Relaxed point defects in CaGa2O4 (Pnma)

Each is one defect in a periodic cell, named by the atoms that it adds and removes. Nearby atoms may have rearranged, and its site needn't be the most stable one. Unless it was free, the lattice is the bulk crystal's, which may come from another functional.

O in place of one Ca atom (Ca15Ga32O65, charge -2), loosely relaxed in HSE06:
112
Lattice="-9.1143 -5.9678 0 9.1143 -5.9678 0 0 -5.9678 10.5643" pbc="T T T"
O 1.011 -9.678 0.158
O 1.061 -6.734 0.219
O 1.064 -3.727 0.215
O 1.018 -0.788 0.163
O 3.881 -9.65 0.723
O -5.245 -6.754 0.732
O 3.789 -6.728 0.743
O 3.796 -3.723 0.743
Ga -0.723 -9.75 1.105
Ga -3.966 -8.212 1.145
Ga 5.158 -8.208 1.138
Ga -0.755 -6.737 1.088
Ga 8.35 -6.737 1.056
Ga -0.756 -3.741 1.086
Ga -4.148 -5.219 1.202
Ga 5.119 -5.229 1.151
Ca 2.205 -8.459 1.629
Ca -6.917 -7.962 1.638
O 6.37 -6.738 1.644
Ca 2.2 -5.23 1.615
O -2.73 -9.697 1.674
O -2.682 -6.743 1.701
O -2.681 -3.729 1.696
O -0.511 -11.278 2.276
O -0.232 -8.229 2.288
O -0.242 -5.237 2.276
O -0.25 -2.255 2.274
O 1.695 -10.289 2.953
O -4.804 -8.198 3
O 4.384 -8.194 3.009
O 4.31 -5.222 2.991
O -4.672 -5.22 3.059
Ca -2.391 -11.191 3.624
Ca -2.371 -8.214 3.617
Ca 6.784 -8.202 3.602
O 1.852 -6.667 3.602
Ca -2.333 -5.235 3.588
O 1.865 -3.76 3.587
O -7.271 -6.867 3.717
O 2.085 -9.311 3.929
Ga 0.529 -11.368 3.957
Ga -8.514 -8.28 4.116
Ga 0.519 -8.119 4.122
Ga 0.605 -5.218 4.099
Ga -5.321 -9.69 4.167
Ga 3.986 -9.689 4.186
Ga -5.326 -6.699 4.155
Ga 3.802 -6.716 4.176
O -0.781 -12.732 4.518
O -0.72 -9.687 4.481
O -0.771 -6.701 4.524
O -0.738 -3.748 4.517
O -3.482 -9.696 5.03
O -3.478 -6.726 5.048
O 5.643 -6.696 5.042
O 5.701 -9.685 5.066
O -5.624 -11.183 5.517
O 3.519 -11.183 5.504
O -5.618 -8.224 5.53
O 3.552 -8.153 5.569
O 0.738 -11.209 5.965
O 0.746 -5.227 6.037
O 0.731 -14.2 6.062
O 0.726 -8.176 6.058
Ga -0.586 -12.684 6.446
Ga -3.805 -11.185 6.367
Ga 5.322 -11.204 6.381
Ga -0.577 -9.718 6.411
Ga -3.807 -8.204 6.369
Ga 5.333 -8.184 6.405
Ga 8.529 -9.708 6.471
Ga -0.588 -6.713 6.48
Ca 2.342 -9.693 6.836
Ca 2.338 -12.682 6.873
Ca -6.773 -9.703 6.927
Ca 2.345 -6.705 6.927
O -1.859 -14.169 6.992
O -1.852 -11.19 6.958
O -1.864 -8.218 6.968
O -1.864 -5.229 6.977
O -4.286 -12.66 7.574
O 4.793 -12.68 7.553
O -4.302 -9.701 7.553
O 4.807 -9.706 7.55
O 0.249 -9.713 8.242
O 0.231 -15.681 8.256
O 0.242 -12.681 8.257
O 0.236 -6.71 8.263
O 2.694 -14.179 8.834
O -6.404 -11.192 8.837
O 2.687 -11.193 8.831
O 2.703 -8.206 8.828
Ca -2.22 -12.678 8.94
Ca -2.215 -9.707 8.911
Ca 6.91 -9.707 8.939
Ca -2.215 -6.713 8.919
Ga -5.139 -12.674 9.384
Ga 3.953 -12.691 9.376
Ga -5.136 -9.703 9.376
Ga 3.956 -9.695 9.368
Ga 0.74 -8.215 9.442
Ga 0.725 -14.185 9.452
Ga -8.314 -11.198 9.54
Ga 0.75 -11.194 9.456
O -3.803 -8.184 9.747
O -3.806 -14.197 9.757
O -3.816 -11.187 9.795
O 5.284 -11.193 9.78
O -1.104 -14.167 10.324
O -1.067 -11.196 10.306
O 8.019 -11.201 10.296
O -1.105 -8.234 10.301
